Relaxed structures: I41/a HfGeO4(001) on P-3m1 Pr2O2Se(0001)

3 cells of HfGeO4(001) on 5 of Pr2O2Se(0001), with [110] along [1-100]; the film is strained by +1.8% and −2.0% in the plane and +0.1% along its normal. The learned potential PET-MAD placed the film on the substrate, for up to three pairs of terminations. DFT then relaxed up to 6 Å on each side of the interface, with the rest of the substrate held and the rest of the film rigid, and the same atoms of each slab alone.

The strained slab of I41/a HfGeO4(001) alone (21 Ge, 21 Hf and 84 O atoms), relaxed in r2SCAN+rVV10:
126
Lattice="0 6.9774 0 -10.071 -3.4887 0 0 0 30.72" pbc="T T F"
O -5.685 -0.847 6.605
O -8.859 -0.59 6.605
O -2.145 -0.59 6.605
O -9.042 2.641 6.605
O -2.328 2.641 6.605
O -5.502 2.899 6.605
Ge -7.272 -0.718 7.362
Ge -3.915 2.77 7.362
Ge -0.558 6.259 7.362
Hf -3.915 -0.718 7.593
Hf -7.272 2.77 7.593
Hf -0.558 2.77 7.593
O -7.497 -2.251 8.287
O -7.047 0.814 8.287
O -0.333 0.814 8.287
O -4.14 1.238 8.287
O -3.69 4.303 8.287
O -0.783 4.727 8.287
O -5.268 -0.891 9.313
O -9.275 -0.546 9.313
O -2.561 -0.546 9.313
O -8.625 2.598 9.313
O -1.911 2.598 9.313
O -5.918 2.943 9.313
Hf -8.949 -2.462 10.136
Ge -8.949 1.026 10.07
Hf -5.592 1.026 10.136
Ge -2.235 1.026 10.07
Ge -5.592 4.515 10.07
Hf -2.235 4.515 10.136
O -7.067 -2.117 10.976
O -7.474 0.68 10.976
O -0.76 0.68 10.976
O -3.71 1.372 10.976
O -4.117 4.169 10.976
O -0.353 4.861 10.976
O -9.159 -1.068 11.901
O -5.383 -0.369 11.901
O -5.802 2.421 11.901
O -8.74 3.12 11.901
O -2.026 3.12 11.901
O -2.445 5.909 11.901
Hf -7.27 -0.718 12.741
Hf -3.913 2.77 12.741
Hf -0.556 6.259 12.741
Ge -3.914 -0.719 12.811
Ge -7.271 2.77 12.811
Ge -0.557 2.77 12.811
O -3.605 0.832 13.626
O -7.584 1.219 13.624
O -0.87 1.219 13.624
O -6.962 4.321 13.626
O -0.248 4.321 13.626
O -4.227 4.708 13.624
O -8.642 -0.911 14.498
O -5.904 -0.525 14.499
O -5.285 2.577 14.498
O -9.261 2.964 14.499
O -2.547 2.964 14.499
O -1.928 6.066 14.498
Ge -8.948 -2.463 15.314
Ge -5.591 1.026 15.314
Ge -2.234 4.515 15.314
Hf -8.949 1.027 15.384
Hf -2.235 1.027 15.384
Hf -5.592 4.516 15.384
O -4.131 0.687 16.24
O -7.053 1.363 16.239
O -0.339 1.363 16.239
O -7.488 4.176 16.24
O -0.774 4.176 16.24
O -3.696 4.852 16.239
O -5.81 -1.058 17.12
O -8.732 -0.378 17.12
O -2.018 -0.378 17.12
O -9.167 2.431 17.12
O -2.453 2.431 17.12
O -5.375 3.11 17.12
Ge -7.271 -0.719 18.045
Hf -3.913 -0.719 17.975
Hf -7.27 2.77 17.975
Ge -3.914 2.77 18.045
Hf -0.556 2.77 17.975
Ge -0.557 6.259 18.045
O -7.584 -2.27 18.858
O -6.962 0.833 18.86
O -0.248 0.833 18.86
O -4.227 1.219 18.858
O -3.605 4.321 18.86
O -0.87 4.708 18.858
O -5.285 -0.907 19.757
O -9.261 -0.528 19.757
O -2.547 -0.528 19.757
O -8.642 2.582 19.757
O -1.928 2.582 19.757
O -5.904 2.961 19.757
Hf -8.951 -2.462 20.628
Ge -8.95 1.026 20.564
Hf -5.594 1.026 20.628
Ge -2.236 1.026 20.564
Ge -5.593 4.515 20.564
Hf -2.237 4.515 20.628
O -7.08 -2.109 21.439
O -7.466 0.671 21.439
O -0.752 0.671 21.439
O -3.723 1.38 21.439
O -4.109 4.159 21.439
O -0.366 4.869 21.439
O -9.164 -0.999 22.444
O -5.381 -0.44 22.444
O -5.807 2.49 22.444
O -8.738 3.049 22.444
O -2.024 3.049 22.444
O -2.45 5.979 22.444
Hf -7.273 -0.719 23.157
Hf -3.916 2.769 23.157
Hf -0.559 6.258 23.157
Ge -3.916 -0.72 23.427
Ge -7.273 2.768 23.427
Ge -0.559 2.768 23.427
O -3.78 0.922 24.114
O -7.409 1.128 24.115
O -0.695 1.128 24.115
O -7.137 4.411 24.114
O -0.423 4.411 24.114
O -4.053 4.616 24.115
